Relaxed structures: Pd3Cu5

A uniaxial stress strained Pd3Cu5 along [001]. Positive strain is tensile. The atoms and the rest of the lattice relaxed, so that the only stress is the imposed one.

Pd3Cu5 (Cmmm), relaxed in HSE06:
{"group": "Cmmm", "cell": {"a": 6.828, "b": 7.868, "c": 3.933}, "sites": [["Cu", "2b", 0, 0.5, 0], ["Cu", "4e", 0.25, 0.25, 0], ["Cu", "4h", 0.2484, 0, 0.5], ["Pd", "2a", 0, 0, 0], ["Pd", "4j", 0, 0.2581, 0.5]]}

Pd3Cu5 (Cmmm), relaxed in HSEsol:
{"group": "Cmmm", "cell": {"a": 6.735, "b": 7.77, "c": 3.884}, "sites": [["Cu", "2b", 0, 0.5, 0], ["Cu", "4e", 0.25, 0.25, 0], ["Cu", "4h", 0.2491, 0, 0.5], ["Pd", "2a", 0, 0, 0], ["Pd", "4j", 0, 0.2576, 0.5]]}

Pd3Cu5 (Cmmm), +0.8% uniaxial strain along [001], relaxed in r2SCAN:
{"group": "Cmmm", "cell": {"a": 6.917, "b": 7.69, "c": 3.871}, "sites": [["Cu", "2b", 0, 0.5, 0], ["Cu", "4e", 0.25, 0.25, 0], ["Cu", "4h", 0.2488, 0, 0.5], ["Pd", "2a", 0, 0, 0], ["Pd", "4j", 0, 0.259, 0.5]]}

Pd3Cu5 (Cmmm), +0.8% uniaxial strain along [001], relaxed in PBEsol:
{"group": "Cmmm", "cell": {"a": 6.946, "b": 7.602, "c": 3.835}, "sites": [["Cu", "2b", 0, 0.5, 0], ["Cu", "4e", 0.25, 0.25, 0], ["Cu", "4h", 0.2489, 0, 0.5], ["Pd", "2a", 0, 0, 0], ["Pd", "4j", 0, 0.2585, 0.5]]}

Pd3Cu5 (Cmmm), +0.8% uniaxial strain along [001], relaxed in HSE06:
{"group": "Cmmm", "cell": {"a": 6.658, "b": 7.993, "c": 3.965}, "sites": [["Cu", "2b", 0, 0.5, 0], ["Cu", "4e", 0.25, 0.25, 0], ["Cu", "4h", 0.2498, 0.5, 0.5], ["Pd", "2a", 0, 0, 0], ["Pd", "4j", 0, 0.2563, 0.5]]}

Pd3Cu5 (Cmmm), +0.8% uniaxial strain along [001], relaxed in HSEsol (doubtful: it relaxed to a cell whose proportions differ from the given one's by over 8%):
{"group": "Cmmm", "cell": {"a": 6.56, "b": 7.901, "c": 3.915}, "sites": [["Cu", "2b", 0, 0.5, 0], ["Cu", "4e", 0.25, 0.25, 0], ["Cu", "4h", 0.2488, 0.5, 0.5], ["Pd", "2a", 0, 0, 0], ["Pd", "4j", 0, 0.2556, 0.5]]}

Pd3Cu5 (Cmmm), +1.6% uniaxial strain along [001], relaxed in r2SCAN:
{"group": "Cmmm", "cell": {"a": 6.833, "b": 7.728, "c": 3.901}, "sites": [["Cu", "2b", 0, 0.5, 0], ["Cu", "4e", 0.25, 0.25, 0], ["Cu", "4h", 0.2493, 0, 0.5], ["Pd", "2a", 0, 0, 0], ["Pd", "4j", 0, 0.2582, 0.5]]}

Pd3Cu5 (Cmmm), +1.6% uniaxial strain along [001], relaxed in PBEsol:
{"group": "Cmmm", "cell": {"a": 6.88, "b": 7.624, "c": 3.865}, "sites": [["Cu", "2b", 0, 0.5, 0], ["Cu", "4e", 0.25, 0.25, 0], ["Cu", "4h", 0.249, 0, 0.5], ["Pd", "2a", 0, 0, 0], ["Pd", "4j", 0, 0.2579, 0.5]]}

Pd3Cu5 (Cmmm), +1.6% uniaxial strain along [001], relaxed in HSE06 (doubtful: it relaxed to a cell whose proportions differ from the given one's by over 8%):
{"group": "Cmmm", "cell": {"a": 6.506, "b": 8.101, "c": 3.996}, "sites": [["Cu", "2b", 0, 0.5, 0], ["Cu", "4e", 0.25, 0.25, 0], ["Cu", "4h", 0.2481, 0.5, 0.5], ["Pd", "2a", 0, 0, 0], ["Pd", "4j", 0, 0.2548, 0.5]]}

Pd3Cu5 (Cmmm), +1.6% uniaxial strain along [001], relaxed in HSEsol (doubtful: it relaxed to a cell whose proportions differ from the given one's by over 8%):
{"group": "Cmmm", "cell": {"a": 6.422, "b": 7.998, "c": 3.946}, "sites": [["Cu", "2b", 0, 0.5, 0], ["Cu", "4e", 0.25, 0.25, 0], ["Cu", "4h", 0.2473, 0.5, 0.5], ["Pd", "2a", 0, 0, 0], ["Pd", "4j", 0, 0.2543, 0.5]]}

Pd3Cu5 (Cmmm), +2.4% uniaxial strain along [001], relaxed in r2SCAN:
{"group": "Cmmm", "cell": {"a": 6.73, "b": 7.788, "c": 3.932}, "sites": [["Cu", "2b", 0, 0.5, 0], ["Cu", "4e", 0.25, 0.25, 0], ["Cu", "4h", 0.2497, 0.5, 0.5], ["Pd", "2a", 0, 0, 0], ["Pd", "4j", 0, 0.257, 0.5]]}

Pd3Cu5 (Cmmm), +2.4% uniaxial strain along [001], relaxed in PBEsol:
{"group": "Cmmm", "cell": {"a": 6.789, "b": 7.673, "c": 3.895}, "sites": [["Cu", "2b", 0, 0.5, 0], ["Cu", "4e", 0.25, 0.25, 0], ["Cu", "4h", 0.2497, 0, 0.5], ["Pd", "2a", 0, 0, 0], ["Pd", "4j", 0, 0.257, 0.5]]}

Pd3Cu5 (Cmmm), +2.4% uniaxial strain along [001], relaxed in HSE06 (doubtful: it relaxed to a cell whose proportions differ from the given one's by over 8%):
{"group": "Cmmm", "cell": {"a": 6.406, "b": 8.163, "c": 4.028}, "sites": [["Cu", "2b", 0, 0.5, 0], ["Cu", "4e", 0.25, 0.25, 0], ["Cu", "4h", 0.247, 0.5, 0.5], ["Pd", "2a", 0, 0, 0], ["Pd", "4j", 0, 0.2537, 0.5]]}

Pd3Cu5 (Cmmm), +2.4% uniaxial strain along [001], relaxed in HSEsol (doubtful: it relaxed to a cell whose proportions differ from the given one's by over 8%):
{"group": "Cmmm", "cell": {"a": 6.294, "b": 8.084, "c": 3.977}, "sites": [["Cu", "2b", 0, 0.5, 0], ["Cu", "4e", 0.25, 0.25, 0], ["Cu", "4h", 0.2457, 0.5, 0.5], ["Pd", "2a", 0, 0, 0], ["Pd", "4j", 0, 0.2529, 0.5]]}

Pd3Cu5 (Cmmm), +2.4% uniaxial strain along [001], other dimensions held, relaxed in r2SCAN:
{"group": "Cmmm", "cell": {"a": 6.985, "b": 7.667, "c": 3.932}, "sites": [["Cu", "2b", 0, 0.5, 0], ["Cu", "4e", 0.25, 0.25, 0], ["Cu", "4h", 0.2471, 0, 0.5], ["Pd", "2a", 0, 0, 0], ["Pd", "4j", 0, 0.2599, 0.5]]}

Pd3Cu5 (Cmmm), +2.4% uniaxial strain along [001], other dimensions held, relaxed in PBEsol:
{"group": "Cmmm", "cell": {"a": 6.999, "b": 7.595, "c": 3.895}, "sites": [["Cu", "2b", 0, 0.5, 0], ["Cu", "4e", 0.25, 0.25, 0], ["Cu", "4h", 0.2474, 0, 0.5], ["Pd", "2a", 0, 0, 0], ["Pd", "4j", 0, 0.2591, 0.5]]}

Pd3Cu5 (Cmmm), +2.4% uniaxial strain along [001], other dimensions held, relaxed in HSE06:
{"group": "Cmmm", "cell": {"a": 6.829, "b": 7.868, "c": 4.028}, "sites": [["Cu", "2b", 0, 0.5, 0], ["Cu", "4e", 0.25, 0.25, 0], ["Cu", "4h", 0.2466, 0, 0.5], ["Pd", "2a", 0, 0, 0], ["Pd", "4j", 0, 0.2584, 0.5]]}

Pd3Cu5 (Cmmm), +2.4% uniaxial strain along [001], other dimensions held, relaxed in HSEsol:
{"group": "Cmmm", "cell": {"a": 6.735, "b": 7.771, "c": 3.977}, "sites": [["Cu", "2b", 0, 0.5, 0], ["Cu", "4e", 0.25, 0.25, 0], ["Cu", "4h", 0.2475, 0, 0.5], ["Pd", "2a", 0, 0, 0], ["Pd", "4j", 0, 0.2578, 0.5]]}
